Relaxed crystal structures

KSbS3 (Pc), relaxed in r2SCAN+rVV10:
{"group": "Pc", "cell": {"a": 6.687, "b": 6.775, "c": 6.318, "beta": 93.45}, "sites": [["K", "2a", 0.496, 0.7322, 0.499], ["Sb", "2a", 0.0572, 0.1725, 0.5208], ["S", "2a", -0.0159, 0.1665, -0.0971], ["S", "2a", 0.8372, 0.3823, 0.3508], ["S", "2a", 0.3945, 0.2337, 0.4958]]}

KSbS3 (C2/c), relaxed in r2SCAN+rVV10:
{"group": "C2/c", "cell": {"a": 14.254, "b": 14.082, "c": 5.933, "beta": 91.41}, "sites": [["K", "4e", 0, 0.8999, 0.25], ["K", "4e", 0, 0.321, 0.25], ["Sb", "8f", 0.2606, 0.0918, 0.3364], ["S", "8f", 0.1039, 0.1108, 0.2554], ["S", "8f", 0.3739, 0.1968, 0.2459], ["S", "8f", 0.2949, 0.0732, 0.7401]]}

K4Sb2S7 (Fmm2), relaxed in r2SCAN+rVV10:
{"group": "Fmm2", "cell": {"a": 19.313, "b": 10.021, "c": 7.888}, "sites": [["K", "8b", 0.25, 0.25, 0.0282], ["K", "8d", 0.0955, 0, 0.5], ["Sb", "8d", 0.1038, 0, 0.0155], ["S", "4a", 0, 0, 0.833], ["S", "8d", 0.196, 0, 0.8194], ["S", "16e", 0.1045, 0.19, 0.1803]]}

KSbS3 (Amm2), relaxed in r2SCAN+rVV10:
{"group": "Amm2", "cell": {"a": 3.79, "b": 9.217, "c": 8.456}, "sites": [["K", "2a", 0, 0, 0.48], ["Sb", "2a", 0, 0, 0.0277], ["S", "2b", 0.5, 0, 0.8373], ["S", "4d", 0, 0.2056, 0.1752]]}

K2CuSbSe4 (C2), relaxed in r2SCAN+rVV10:
{"group": "C2", "cell": {"a": 8.205, "b": 10.439, "c": 6.355, "beta": 121.29}, "sites": [["K", "2a", 0, 0.357, 0], ["K", "2b", 0, 0.5991, 0.5], ["Cu", "2b", 0, -0.0242, 0.5], ["Sb", "2a", 0, -0.036, 0], ["Se", "4c", 0.1933, 0.102, 0.8863], ["Se", "4c", 0.2015, 0.8421, 0.3918]]}

K2CuSbSe4 (C222), relaxed in r2SCAN+rVV10:
{"group": "C222", "cell": {"a": 5.603, "b": 13.693, "c": 5.592}, "sites": [["K", "4k", 0.25, 0.25, 0.7573], ["Sb", "2a", 0, 0, 0], ["Cu", "2c", 0.5, 0, 0.5], ["Se", "8l", 0.2545, 0.1093, 0.2558]]}
